Relaxed surfaces of CuGeSbTe (R3m)

Miller indices refer to the conventional cell with roughly a = 4.2 Å, c = 20.9 Å. A slab's termination, or an adsorbate's site, needn't be the most stable one. Unless it was free, the lattice is the bulk crystal's, which may come from another functional.

A (0001) slab (2 Cu, 2 Ge, 2 Sb and 2 Te atoms), relaxed in r2SCAN+rVV10 with the first 4 atoms held:
8
Lattice="4.2299 0 0 -2.1149 3.6632 0 0 0 25.5662" pbc="T T F"
Te 2.115 1.221 10.889
Cu 0 2.442 11.514
Sb 0 2.442 14.052
Ge 0 0 15.194
Sb 0 0 7.111
Ge 2.115 1.221 8.271
Te 0 0 17.843
Cu 2.115 1.221 17.849
